Relaxed crystal structures

CaLaAu2Pb2 (P-4m2), relaxed in r2SCAN:
{"group": "P-4m2", "cell": {"a": 4.93, "c": 7.028}, "sites": [["Ca", "1a", 0, 0, 0], ["La", "1c", 0.5, 0.5, 0.5], ["Pb", "1b", 0.5, 0.5, 0], ["Pb", "1d", 0, 0, 0.5], ["Au", "2g", 0, 0.5, 0.2421]]}

CaLa2Au3Pb3 (Imm2), relaxed in r2SCAN:
{"group": "Imm2", "cell": {"a": 4.944, "b": 14.871, "c": 7.033}, "sites": [["Ca", "2a", 0, 0, 0], ["La", "4d", 0, 0.333, -0.0022], ["Pb", "2a", 0, 0, 0.4973], ["Pb", "4d", 0, 0.3354, 0.4991], ["Au", "2b", 0, 0.5, 0.7428], ["Au", "4d", 0, 0.1639, 0.7526]]}
